Relaxed structures: I41/amd Zr9S2(001) on Fm-3m TiN(100)

1 cell of Zr9S2(001) on 10 of TiN(100), with [010] along [01-2]; the film is strained by −3.3% and −3.3% in the plane and +2.8% along its normal. The learned potential PET-MAD placed the film on the substrate, for up to three pairs of terminations. DFT then relaxed up to 6 Å on each side of the interface, with the rest of the substrate held and the rest of the film rigid, and the same atoms of each slab alone.

The interface (60 N, 12 S, 60 Ti and 54 Zr atoms), relaxed in r2SCAN+rVV10:
186
Lattice="2.9929 8.9787 0 -8.9787 2.9929 0 0 0 40.32" pbc="T T F"
N -8.977 2.992 7.226
N -5.984 2.992 7.226
N -2.991 2.992 7.226
N 0.001 2.992 7.226
N -5.984 5.985 7.226
N -2.991 5.985 7.226
N 0.001 5.985 7.226
N -5.984 8.978 7.226
N -2.991 8.978 7.226
N 0.001 8.978 7.226
Ti -1.496 1.494 7.408
Ti -7.482 4.487 7.408
Ti -4.489 4.487 7.408
Ti -1.496 4.487 7.408
Ti 1.497 4.487 7.408
Ti -4.489 7.48 7.408
Ti -1.496 7.48 7.408
Ti 1.497 7.48 7.408
Ti -4.489 10.473 7.408
Ti -1.496 10.473 7.408
N -1.497 1.495 9.389
Ti -5.988 2.991 9.409
Ti -2.995 2.991 9.409
Ti -0.002 2.991 9.409
N -7.482 4.488 9.389
N -4.49 4.488 9.389
N -1.497 4.488 9.389
N 1.496 4.488 9.389
Ti -5.988 5.984 9.409
Ti -2.995 5.984 9.409
Ti -0.002 5.984 9.409
N -4.49 7.48 9.389
N -1.497 7.481 9.389
N 1.496 7.481 9.389
Ti -5.988 8.977 9.409
Ti -2.995 8.977 9.409
Ti -0.002 8.977 9.409
Ti 2.991 8.977 9.409
N -4.49 10.473 9.389
N -1.497 10.473 9.389
Ti -1.499 1.496 11.489
N -5.986 2.992 11.519
N -2.993 2.992 11.519
N 0 2.992 11.519
Ti -7.485 4.489 11.489
Ti -4.492 4.489 11.489
Ti -1.499 4.489 11.489
Ti 1.494 4.489 11.489
N -5.986 5.984 11.519
N -2.993 5.984 11.519
N 0 5.984 11.519
Ti -4.492 7.482 11.489
Ti -1.499 7.482 11.489
Ti 1.494 7.482 11.489
N -5.986 8.977 11.519
N -2.993 8.977 11.519
N 0 8.977 11.519
N 2.992 8.977 11.519
Ti -4.492 10.475 11.489
Ti -1.499 10.475 11.489
N -1.503 1.495 13.599
Ti -5.994 2.993 13.623
Ti -2.995 2.988 13.625
Ti -0.002 2.992 13.631
N -7.485 4.49 13.591
N -4.49 4.49 13.592
N -1.496 4.49 13.599
N 1.495 4.49 13.605
Ti -5.99 5.988 13.629
Ti -2.987 5.989 13.629
Ti 0.002 5.985 13.633
N -4.49 7.479 13.596
N -1.494 7.481 13.606
N 1.492 7.478 13.601
Ti -5.985 8.98 13.633
Ti -2.988 8.976 13.625
Ti -0.002 8.971 13.634
Ti 2.983 8.979 13.629
N -4.492 10.473 13.576
N -1.498 10.474 13.598
Ti -1.509 1.507 15.726
N -5.99 2.995 15.7
N -2.996 2.994 15.71
N -0.001 2.988 15.719
Ti -7.486 4.491 15.714
Ti -4.484 4.487 15.719
Ti -1.49 4.485 15.74
Ti 1.494 4.495 15.739
N -5.983 5.988 15.715
N -2.993 5.986 15.706
N 0.004 5.985 15.729
Ti -4.488 7.484 15.73
Ti 1.488 7.472 15.734
N -5.989 8.975 15.727
N -2.991 8.972 15.718
N -0.002 8.976 15.724
N 2.982 8.98 15.706
Ti -4.495 10.47 15.663
Ti -1.5 10.471 15.719
Ti -1.49 7.475 15.752
Ti -6.038 2.945 17.717
Ti -3.039 2.984 17.734
Ti 0.009 2.972 17.744
Ti -6.001 5.986 17.744
Ti -2.957 5.997 17.729
Ti -5.985 11.924 17.716
N -7.499 4.465 17.85
N -4.496 4.492 17.81
Ti 0.055 5.974 17.778
N -4.475 7.5 17.845
Ti -5.938 9.013 17.769
Ti -3.024 9.037 17.753
Ti -0.018 8.99 17.764
N -4.497 10.478 17.767
N -1.528 1.509 17.855
N -1.479 4.476 17.86
N -7.464 7.474 17.916
N -1.47 7.483 17.895
N 1.517 7.482 17.922
N -1.539 10.477 17.911
Zr -7.563 4.327 20.029
Zr -4.514 4.488 19.975
Zr -4.306 7.443 20.023
Zr -1.613 1.503 20.067
Zr -1.455 4.452 20.072
Zr -1.421 7.473 20.12
Zr -7.414 7.522 20.21
Zr 1.511 7.572 20.16
Zr -1.661 10.485 20.236
Zr -4.59 9.856 21.553
S -2.928 5.886 21.729
S -0.211 0.109 21.948
Zr -5.522 5.998 22.382
Zr -6.521 3.413 22.543
Zr 0.028 2.678 22.59
Zr -3.172 3.427 22.614
S -7.323 7.761 22.86
S -1.986 10.438 22.857
Zr 0.368 9.476 22.97
Zr -0.74 5.58 23.103
Zr -2.47 8.006 23.395
Zr 1.811 7.164 23.828
Zr -5.158 7.888 24.487
Zr -4.171 10.525 24.54
Zr -6.154 4.65 25.09
Zr 0.036 0.799 25.314
Zr -4.453 2.294 25.316
Zr 1.124 4.013 25.315
Zr -3.367 5.507 25.315
Zr -1.664 3.156 25.541
Zr -0.612 6.303 26.352
Zr 0.27 8.982 26.355
Zr -3.11 8.623 26.629
Zr -6.206 9.656 26.629
Zr -6.821 2.674 27.435
Zr -5.487 6.629 27.435
S 1.201 4.915 27.781
S -2.9 6.273 27.78
S 2.561 9.013 27.778
S -1.54 10.372 27.782
Zr -4.182 3.983 28.123
Zr -8.133 5.318 28.123
Zr -2.181 1.615 28.9
Zr -1.152 4.693 28.9
Zr 1.15 7.206 29.236
Zr -1.491 8.085 29.236
Zr -5.215 1.891 30.283
Zr -8.565 3.005 30.28
Zr -3.743 6.291 30.283
Zr -7.093 7.417 30.28
Zr -4.654 9.138 30.291
Zr -6.158 4.653 30.388
Zr -0.398 2.73 31.213
Zr -2.932 3.576 31.227
Zr -0.729 5.953 31.546
Zr 0.395 9.336 31.548
Zr 2.074 6.897 32.225
Zr -2.411 8.391 32.229
S -0.309 0.323 32.881
S -4.448 1.703 32.882
S 1.121 4.608 32.883
S -3.019 5.983 32.886
Zr -5.243 7.377 32.882
Zr -4.067 10.911 32.889
Zr -4.876 4.222 33.135
Zr -7.45 5.082 33.138

The strained slab of I41/amd Zr9S2(001) alone (12 S and 54 Zr atoms), relaxed in r2SCAN+rVV10:
66
Lattice="2.9929 8.9787 0 -8.9787 2.9929 0 0 0 26.88" pbc="T T F"
Zr -4.492 4.096 6.617
Zr -7.759 5.185 6.617
Zr -0.75 0.292 7.475
Zr -4.059 1.395 7.476
Zr -1.636 3.145 7.506
Zr 0.785 4.894 7.477
Zr -2.524 5.999 7.475
Zr -0.136 7.633 8.257
Zr -6.657 3.043 8.52
Zr -5.591 6.237 8.52
Zr -3.37 8.71 8.615
Zr -5.886 9.549 8.614
Zr 0.503 2.431 9.603
Zr -3.774 3.857 9.603
S -3.26 6.398 9.946
S -7.357 7.765 9.947
S -1.9 10.495 9.948
S -5.996 11.861 9.946
Zr -2.289 1.189 10.232
Zr -0.981 5.098 10.232
Zr 1.417 7.115 11.095
Zr -1.694 8.152 11.096
Zr -5.082 7.755 11.354
Zr -4.174 10.503 11.354
Zr -6.124 4.64 12.204
Zr 0.066 0.789 12.429
Zr -4.423 2.284 12.431
Zr 1.154 4.003 12.429
Zr -3.337 5.497 12.429
Zr -1.634 3.145 12.655
Zr -0.582 6.292 13.467
Zr 0.3 8.971 13.469
Zr -3.08 8.613 13.743
Zr -6.176 9.646 13.744
Zr -6.792 2.663 14.55
Zr -5.457 6.618 14.55
S 1.231 4.904 14.895
S -2.87 6.263 14.894
S 2.591 9.002 14.892
S -1.511 10.361 14.896
Zr -4.152 3.973 15.238
Zr -8.103 5.308 15.237
Zr -2.151 1.605 16.014
Zr -1.122 4.683 16.014
Zr 1.18 7.196 16.35
Zr -1.461 8.075 16.35
Zr -5.185 1.881 17.397
Zr -8.535 2.994 17.394
Zr -3.713 6.281 17.398
Zr -7.063 7.407 17.394
Zr -4.625 9.128 17.405
Zr -6.128 4.643 17.503
Zr -0.368 2.72 18.328
Zr -2.902 3.566 18.341
Zr -0.699 5.943 18.66
Zr 0.425 9.326 18.662
Zr 2.104 6.886 19.339
Zr -2.381 8.381 19.343
S -0.279 0.312 19.996
S -4.418 1.693 19.997
S 1.151 4.598 19.998
S -2.989 5.973 20
Zr -5.213 7.366 19.996
Zr -4.038 10.9 20.003
Zr -4.846 4.212 20.249
Zr -7.42 5.071 20.252

The interface (60 N, 12 S, 60 Ti and 54 Zr atoms), relaxed in r2SCAN+rVV10:
186
Lattice="2.9929 8.9787 0 -8.9787 2.9929 0 0 0 40.32" pbc="T T F"
N -8.977 2.992 6.895
N -5.984 2.992 6.895
N -2.991 2.992 6.895
N 0.001 2.992 6.895
N -5.984 5.985 6.895
N -2.991 5.985 6.895
N 0.001 5.985 6.895
N -5.984 8.978 6.895
N -2.991 8.978 6.895
N 0.001 8.978 6.895
Ti -1.496 1.494 7.078
Ti -7.482 4.487 7.078
Ti -4.489 4.487 7.078
Ti -1.496 4.487 7.078
Ti 1.497 4.487 7.078
Ti -4.489 7.48 7.078
Ti -1.496 7.48 7.078
Ti 1.497 7.48 7.078
Ti -4.489 10.473 7.078
Ti -1.496 10.473 7.078
N -1.497 1.495 9.059
Ti -5.988 2.991 9.079
Ti -2.995 2.991 9.079
Ti -0.002 2.991 9.079
N -7.482 4.488 9.059
N -4.49 4.488 9.059
N -1.497 4.488 9.059
N 1.496 4.488 9.059
Ti -5.988 5.984 9.079
Ti -2.995 5.984 9.079
Ti -0.002 5.984 9.079
N -4.49 7.48 9.059
N -1.497 7.481 9.059
N 1.496 7.481 9.059
Ti -5.988 8.977 9.079
Ti -2.995 8.977 9.079
Ti -0.002 8.977 9.079
Ti 2.991 8.977 9.079
N -4.49 10.473 9.059
N -1.497 10.473 9.059
Ti -1.499 1.496 11.159
N -5.986 2.992 11.188
N -2.993 2.992 11.188
N 0 2.992 11.188
Ti -7.485 4.489 11.159
Ti -4.492 4.489 11.159
Ti -1.499 4.489 11.159
Ti 1.494 4.489 11.159
N -5.986 5.984 11.188
N -2.993 5.984 11.188
N 0 5.984 11.188
Ti -4.492 7.482 11.159
Ti -1.499 7.482 11.159
Ti 1.494 7.482 11.159
N -5.986 8.977 11.188
N -2.993 8.977 11.188
N 0 8.977 11.188
N 2.992 8.977 11.188
Ti -4.492 10.475 11.159
Ti -1.499 10.475 11.159
N -1.499 1.491 13.261
Ti -6.004 2.994 13.303
Ti -2.999 3.001 13.287
Ti 0.003 2.984 13.287
N -7.483 4.488 13.272
N -4.492 4.489 13.272
N -1.498 4.494 13.261
Ti -5.971 5.984 13.303
Ti -2.996 5.993 13.301
Ti -0.004 5.993 13.3
N -7.48 7.484 13.251
N -4.488 7.481 13.283
N -1.501 7.48 13.254
N 1.498 7.484 13.254
Ti -5.979 8.985 13.323
Ti -3.003 8.972 13.323
Ti 0.001 8.97 13.3
N -4.494 10.475 13.283
N -1.502 10.472 13.25
Ti -5.987 11.963 13.301
N -2.992 2.994 15.347
N -0.004 2.991 15.347
Ti -4.505 1.507 15.352
Ti -1.497 1.48 15.388
N -5.991 2.994 15.389
Ti -7.487 4.485 15.405
Ti -4.489 4.493 15.405
Ti -1.5 4.505 15.388
N -5.984 5.983 15.389
N -3.002 5.988 15.429
N 0.004 5.991 15.382
Ti -7.471 7.471 15.352
Ti -4.5 7.472 15.424
Ti -1.528 7.479 15.352
Ti 1.524 7.485 15.352
N -5.974 8.978 15.433
N -3.009 8.979 15.433
N -0.008 8.972 15.382
Ti -4.483 10.484 15.423
N -5.981 11.969 15.429
Ti -3.017 2.981 17.343
Ti 0.021 3.003 17.343
Ti -5.997 2.998 17.428
N 1.495 4.508 17.422
Ti -5.978 5.979 17.428
Ti 0.049 6.048 17.366
Ti -0.053 8.916 17.366
Ti -6.019 8.997 17.448
Ti -2.963 8.96 17.448
N -1.499 10.455 17.421
N -1.548 1.481 17.493
N -1.448 4.504 17.492
Ti -2.958 6.007 17.531
N -1.492 7.486 17.509
N 1.488 7.478 17.509
Ti 2.955 8.957 17.532
N -4.471 4.438 17.592
N -7.505 4.54 17.592
N -4.531 7.469 17.669
N -4.452 10.487 17.669
Zr -1.893 1.68 19.651
Zr -1.103 4.307 19.65
Zr -4.418 3.998 19.843
Zr -7.557 4.979 19.844
Zr -5.059 7.144 19.987
Zr -3.922 10.814 19.99
S -2.731 6.16 20.199
S 2.727 8.804 20.199
S 1.385 4.649 20.33
S -1.387 10.313 20.329
Zr -2.782 8.435 21.497
Zr -6.201 9.522 21.497
Zr -0.444 6.127 21.828
Zr 0.44 8.834 21.826
Zr -1.498 2.994 22.649
Zr -4.346 2.156 22.736
Zr -8.738 3.575 22.673
Zr -3.241 5.404 22.673
Zr -7.626 6.821 22.738
Zr -5.99 4.48 22.76
Zr -4.923 7.658 23.79
Zr -4.059 10.301 23.79
Zr 1.551 6.959 24.07
Zr -1.555 8.005 24.07
Zr -2.165 1.016 24.859
Zr -0.831 4.971 24.859
S -3.122 6.249 25.205
S -7.222 7.608 25.204
S -1.762 10.347 25.202
S -5.863 11.706 25.206
Zr 0.474 2.325 25.547
Zr -3.476 3.66 25.547
Zr -6.504 2.941 26.353
Zr -5.473 6.035 26.351
Zr -3.15 8.537 26.631
Zr -5.832 9.42 26.631
Zr -0.002 7.485 27.443
Zr -3.854 1.293 27.668
Zr 0.855 4.693 27.669
Zr -2.355 5.782 27.67
Zr 2.349 9.182 27.67
Zr -1.5 2.995 27.899
Zr -4.61 4.03 28.762
Zr -7.367 4.944 28.762
Zr -5.01 7.418 28.986
Zr -3.974 10.534 28.991
Zr 1.945 6.828 29.853
Zr -1.95 8.131 29.855
S -4.62 1.777 30.151
S -8.712 3.139 30.151
S -3.262 5.836 30.151
S -7.355 7.196 30.152
Zr -0.736 5.267 30.447
Zr 0.736 9.689 30.442
Zr -6.412 3.211 31.504
Zr -5.559 5.763 31.501
Zr 0.108 2.454 31.596
Zr -3.106 3.525 31.585
Zr -4.482 8.967 31.782
Zr 0 7.479 32.524
Zr -2.83 6.645 32.593
Zr -7.217 8.104 32.592
Zr -1.764 9.849 32.592
Zr -6.15 11.301 32.583
Zr -2.057 1.332 33.472
Zr -0.948 4.648 33.475

The strained slab of I41/amd Zr9S2(001) alone (12 S and 54 Zr atoms), relaxed in r2SCAN+rVV10:
66
Lattice="2.9929 8.9787 0 -8.9787 2.9929 0 0 0 26.88" pbc="T T F"
Zr -1.931 1.706 6.476
Zr -1.07 4.287 6.477
Zr -4.298 3.929 6.904
S 1.421 4.698 6.906
Zr -7.683 5.056 6.905
S -2.815 6.111 6.906
S 2.806 8.859 6.906
S -1.429 10.272 6.906
Zr -5.232 6.766 7.508
Zr -3.756 11.197 7.508
Zr -2.8 8.417 8.229
Zr -6.187 9.546 8.23
Zr -0.437 6.183 8.525
Zr 0.429 8.787 8.523
Zr -1.501 2.996 9.286
Zr 0.152 0.563 9.496
Zr -4.285 2.046 9.495
Zr 1.283 3.946 9.496
Zr -5.99 4.493 9.499
Zr -3.155 5.428 9.496
Zr -4.937 7.647 10.548
Zr -4.05 10.317 10.548
Zr 1.545 6.967 10.84
Zr -1.554 8.004 10.839
Zr -2.167 1.019 11.642
Zr -0.833 4.974 11.642
S -3.124 6.253 11.987
S -7.224 7.611 11.986
S -1.764 10.351 11.984
S -5.865 11.71 11.988
Zr 0.472 2.329 12.33
Zr -3.478 3.664 12.329
Zr -6.506 2.945 13.135
Zr -5.475 6.038 13.133
Zr -3.152 8.541 13.413
Zr -5.834 9.424 13.413
Zr -0.004 7.488 14.226
Zr -3.856 1.296 14.45
Zr 0.853 4.697 14.452
Zr -2.357 5.785 14.452
Zr 2.347 9.186 14.452
Zr -1.502 2.999 14.681
Zr -4.612 4.034 15.544
Zr -7.369 4.948 15.544
Zr -5.012 7.422 15.768
Zr -3.976 10.538 15.773
Zr 1.943 6.831 16.635
Zr -1.952 8.134 16.637
S -4.622 1.781 16.933
S -8.714 3.142 16.933
S -3.264 5.84 16.933
S -7.357 7.2 16.934
Zr -0.738 5.27 17.23
Zr 0.734 9.693 17.225
Zr -6.414 3.215 18.286
Zr -5.561 5.766 18.284
Zr 0.106 2.458 18.378
Zr -3.108 3.529 18.368
Zr -4.484 8.971 18.564
Zr -0.002 7.483 19.306
Zr -2.832 6.649 19.375
Zr -7.219 8.108 19.374
Zr -1.766 9.852 19.374
Zr -6.152 11.304 19.365
Zr -2.059 1.336 20.254
Zr -0.95 4.652 20.257
